Relaxed structures: P63/m Ba4Ta2O9(10-10) on P-43m Cu3TaTe4(110)

1 cell of Ba4Ta2O9(10-10) on 2 of Cu3TaTe4(110), with [1-210] along [001]; the film is strained by +1.8% and −2.7% in the plane and +0.7% along its normal. The learned potential PET-MAD placed the film on the substrate, for up to three pairs of terminations. DFT then relaxed up to 6 Å on each side of the interface, with the rest of the substrate held and the rest of the film rigid, and the same atoms of each slab alone.

The interface (32 Ba, 36 Cu, 72 O, 28 Ta and 48 Te atoms), relaxed in r2SCAN+rVV10:
216
Lattice="5.9073 0 0 0 16.7084 0 0 0 64" pbc="T T F"
Te 4.506 0.056 7.281
Te 4.506 8.41 7.281
Cu 3.136 2.038 7.813
Cu 3.136 10.392 7.813
Te 1.46 6.197 9.413
Te 1.46 14.551 9.413
Cu 0.011 8.347 9.472
Ta 2.956 8.34 9.473
Cu 0.011 16.701 9.472
Ta 2.956 16.694 9.473
Te 1.381 2.213 9.555
Te 1.381 10.567 9.555
Te 4.481 4.18 11.496
Te 4.481 12.535 11.496
Cu 2.976 2.077 11.591
Cu 2.918 6.252 11.552
Te 4.487 8.332 11.644
Cu 2.976 10.431 11.591
Cu 2.918 14.606 11.552
Te 4.487 16.686 11.644
Te 1.424 2.014 13.659
Cu 0 4.177 13.659
Ta 2.954 4.177 13.659
Te 1.424 6.341 13.659
Te 1.424 10.368 13.659
Cu 0 12.531 13.659
Ta 2.954 12.531 13.659
Te 1.424 14.695 13.659
Te 4.484 0 15.672
Cu 2.954 2.089 15.747
Cu 2.954 6.266 15.747
Te 4.484 8.354 15.672
Cu 2.954 10.443 15.747
Cu 2.954 14.62 15.747
Te 4.484 4.177 15.822
Te 4.484 12.531 15.822
Cu 0 0 17.836
Ta 2.954 0 17.836
Te 1.424 2.163 17.836
Te 1.424 6.191 17.836
Cu 0 8.354 17.836
Ta 2.954 8.354 17.836
Te 1.424 10.518 17.836
Te 1.424 14.545 17.836
Te 4.484 4.177 19.849
Te 4.484 12.531 19.849
Cu 2.954 2.089 19.924
Cu 2.954 6.266 19.924
Cu 2.954 10.443 19.924
Cu 2.954 14.62 19.924
Te 4.484 0 19.999
Te 4.484 8.354 19.999
Te 1.424 2.014 22.013
Cu 0 4.177 22.013
Ta 2.954 4.177 22.013
Te 1.424 6.341 22.013
Te 1.424 10.368 22.013
Cu 0 12.531 22.013
Ta 2.954 12.531 22.013
Te 1.424 14.695 22.013
Te 4.484 0 24.026
Te 4.484 8.354 24.026
Cu 2.954 2.089 24.101
Cu 2.954 6.266 24.101
Cu 2.954 10.443 24.101
Cu 2.954 14.62 24.101
Te 4.484 4.177 24.176
Te 4.484 12.531 24.176
Cu 0 0 26.19
Ta 2.954 0 26.19
Te 1.424 2.163 26.19
Te 1.424 6.191 26.19
Cu 0 8.354 26.19
Ta 2.954 8.354 26.19
Te 1.424 10.518 26.19
Te 1.424 14.545 26.19
Te 4.518 12.647 27.943
Cu 3.129 10.443 28.047
Cu 2.912 6.29 28.334
Te 4.514 8.322 28.337
Te 4.445 0.05 28.382
Cu 2.885 2.168 28.392
Te 4.48 4.238 28.398
Cu 2.919 14.657 28.356
Te 1.349 10.232 29.92
Ta 2.929 12.294 30.032
Cu 0.047 12.431 30.087
Te 1.431 6.52 30.485
Te 1.514 2.205 30.617
Cu 0.019 4.332 30.565
Ta 2.996 4.37 30.604
Te 1.562 14.488 30.741
Te 4.465 11.227 31.828
Cu 2.875 13.114 32.501
Cu 2.934 6.527 32.563
Te 4.507 4.564 32.778
Ba 0.155 8.532 33.708
O 2.763 7.867 33.905
O 2.766 12.889 34.35
Ba 0.193 12.456 34.442
O 4.342 10.391 34.846
O 1.683 10.224 35.081
Ta 3.13 8.739 35.578
Ta 3.104 11.699 35.824
O 4.823 7.971 35.93
O 4.58 12.606 36.541
O 2.014 7.815 36.756
O 1.674 12.392 36.875
O 3.299 10.152 37.232
Ba 0.121 6.081 37.37
Ba 0.151 10.164 37.49
Ba 0.171 14.483 37.629
Ba 0.177 1.943 37.775
O 2.881 1.953 37.834
O 4.554 4.223 38.212
O 4.519 16.366 38.175
O 1.565 4.397 38.672
O 1.54 16.27 38.706
Ta 3.147 0.447 39.189
Ta 3.128 3.462 39.17
Ba 3.062 8.255 39.204
Ba 3.091 12.195 39.23
O 5.739 7.906 39.3
O 5.697 12.697 39.376
O 4.549 1.922 39.871
O 1.324 10.275 39.982
O 1.868 1.952 40.195
O 4.629 10.27 40.41
O 3.451 4.276 40.87
O 3.451 16.275 40.865
Ba 0.15 3.868 40.997
Ta 0.148 8.781 40.983
Ta 0.149 11.774 40.984
Ba 0.151 16.688 40.995
O 1.772 7.958 41.476
O 1.772 12.598 41.48
O 4.85 7.928 42.156
O 4.844 12.62 42.159
O 0.401 10.277 42.505
Ba 3.093 6.101 42.747
Ba 3.112 10.278 42.734
Ba 3.095 14.456 42.744
Ba 3.078 1.924 42.758
O 5.787 1.924 42.988
O 1.347 4.264 43.339
O 1.347 16.289 43.334
O 4.423 4.253 44.017
O 4.42 16.305 44.016
Ta 0.135 0.427 44.508
Ta 0.134 3.42 44.511
Ba 0.132 8.334 44.497
Ba 0.133 12.222 44.496
O 2.739 7.918 44.629
O 2.74 12.637 44.629
O 1.575 1.922 45.043
O 4.271 10.279 45.277
O 4.871 1.923 45.505
O 1.661 10.277 45.742
O 0.497 4.276 46.163
O 0.498 16.275 46.157
Ba 3.104 3.868 46.289
Ta 3.101 8.781 46.276
Ta 3.103 11.774 46.277
Ba 3.105 16.688 46.287
O 4.726 7.958 46.768
O 4.726 12.598 46.772
O 1.896 7.928 47.448
O 1.89 12.62 47.451
O 3.355 10.277 47.798
Ba 0.139 6.101 48.04
Ba 0.158 10.278 48.027
Ba 0.142 14.456 48.036
Ba 0.124 1.924 48.05
O 2.833 1.924 48.28
O 4.301 4.264 48.631
O 4.3 16.289 48.627
O 1.47 4.253 49.309
O 1.467 16.305 49.308
Ta 3.089 0.427 49.8
Ta 3.088 3.42 49.804
Ba 3.086 8.334 49.79
Ba 3.086 12.222 49.788
O 5.692 7.918 49.921
O 5.694 12.637 49.921
O 4.529 1.922 50.336
O 1.385 10.275 50.592
O 1.922 1.923 50.802
O 4.603 10.274 50.904
O 3.432 4.305 51.456
O 3.434 16.251 51.452
Ba 0.158 3.869 51.605
Ta 0.098 8.764 51.609
Ta 0.1 11.784 51.607
Ba 0.162 16.69 51.606
O 1.684 7.861 52.098
O 1.684 12.691 52.099
O 4.604 7.987 52.584
O 4.603 12.557 52.582
O 0.346 10.273 52.956
Ba 3.06 10.277 52.977
Ba 3.071 1.925 53.33
Ba 3.083 6.088 53.265
Ba 3.093 14.463 53.259
O 5.783 1.916 53.572
O 1.35 4.242 53.954
O 1.357 16.305 53.956
O 4.397 4.291 54.655
O 4.404 16.249 54.663
Ta 0.124 0.414 55.144
Ta 0.117 3.421 55.142
O 1.615 1.921 55.645
O 4.793 1.918 56.048
Ba 3.072 0.013 56.741
Ba 3.061 3.826 56.738
O 0.559 4.291 56.721
O 0.568 16.264 56.727

The strained slab of P63/m Ba4Ta2O9(10-10) alone (32 Ba, 72 O and 16 Ta atoms), relaxed in r2SCAN+rVV10:
120
Lattice="5.9073 0 0 0 16.7084 0 0 0 35.84" pbc="T T F"
O 2.662 7.895 6.587
Ba 0.15 8.348 6.61
Ba 0.152 12.183 6.614
O 2.667 12.637 6.591
O 4.329 10.264 7.276
O 1.607 10.265 7.662
Ta 3.087 8.766 8.174
Ta 3.089 11.762 8.177
O 4.705 7.884 8.665
O 4.708 12.64 8.671
O 1.831 7.962 9.343
O 1.833 12.566 9.346
O 3.336 10.263 9.736
Ba 0.142 10.265 10.016
Ba 0.123 6.097 10.054
Ba 0.124 14.434 10.054
Ba 0.165 1.913 10.343
O 2.862 1.913 10.355
O 4.516 4.185 10.72
O 4.514 16.346 10.713
O 1.532 4.325 11.216
O 1.53 16.21 11.213
Ta 3.118 0.403 11.706
Ta 3.117 3.42 11.71
Ba 3.051 8.325 11.716
Ba 3.053 12.206 11.718
O 5.689 7.894 11.852
O 5.689 12.641 11.856
O 4.519 1.91 12.409
O 1.306 10.267 12.511
O 1.839 1.912 12.716
O 4.608 10.265 12.946
O 3.429 4.264 13.398
O 3.429 16.264 13.393
Ba 0.128 3.857 13.525
Ta 0.126 8.769 13.511
Ta 0.127 11.762 13.512
Ba 0.129 16.676 13.523
O 1.75 7.946 14.004
O 1.75 12.586 14.008
O 4.828 7.916 14.684
O 4.821 12.608 14.687
O 0.379 10.265 15.033
Ba 3.055 1.912 15.286
Ba 3.071 6.089 15.275
Ba 3.09 10.266 15.262
Ba 3.073 14.444 15.272
O 5.765 1.912 15.516
O 1.325 4.252 15.866
O 1.324 16.277 15.862
O 4.401 4.241 16.545
O 4.398 16.293 16.544
Ta 0.113 0.415 17.035
Ta 0.112 3.408 17.039
Ba 0.11 8.322 17.025
Ba 0.111 12.21 17.024
O 2.716 7.906 17.157
O 2.718 12.625 17.157
O 1.553 1.91 17.571
O 4.248 10.267 17.805
O 4.849 1.911 18.033
O 1.639 10.265 18.27
O 0.475 4.264 18.691
O 0.476 16.264 18.685
Ba 3.082 3.857 18.817
Ta 3.079 8.769 18.803
Ta 3.08 11.762 18.805
Ba 3.083 16.676 18.815
O 4.704 7.946 19.296
O 4.703 12.586 19.3
O 1.874 7.916 19.976
O 1.868 12.608 19.979
O 3.333 10.265 20.326
Ba 0.102 1.912 20.578
Ba 0.117 6.089 20.568
Ba 0.136 10.266 20.555
Ba 0.12 14.444 20.564
O 2.811 1.912 20.808
O 4.279 4.252 21.159
O 4.278 16.277 21.155
O 1.448 4.241 21.837
O 1.445 16.293 21.836
Ta 3.067 0.415 22.328
Ta 3.065 3.408 22.332
Ba 3.063 8.322 22.318
Ba 3.064 12.21 22.317
O 5.67 7.906 22.449
O 5.672 12.625 22.449
O 4.506 1.91 22.863
O 1.363 10.263 23.12
O 1.9 1.911 23.33
O 4.581 10.262 23.432
O 3.41 4.293 23.984
O 3.412 16.239 23.98
Ba 0.136 3.857 24.133
Ta 0.076 8.753 24.137
Ta 0.078 11.772 24.135
Ba 0.14 16.678 24.134
O 1.662 7.849 24.626
O 1.662 12.679 24.626
O 4.582 7.975 25.112
O 4.581 12.545 25.11
O 0.324 10.261 25.483
Ba 3.037 10.265 25.505
Ba 3.061 6.076 25.793
Ba 3.07 14.451 25.787
Ba 3.049 1.913 25.858
O 5.76 1.904 26.1
O 1.328 4.231 26.482
O 1.335 16.293 26.484
O 4.375 4.279 27.183
O 4.382 16.237 27.191
Ta 0.102 0.402 27.672
Ta 0.095 3.409 27.67
O 1.593 1.909 28.173
O 4.771 1.906 28.576
O 0.537 4.279 29.248
Ba 3.05 0.001 29.269
Ba 3.038 3.814 29.266
O 0.546 16.252 29.255
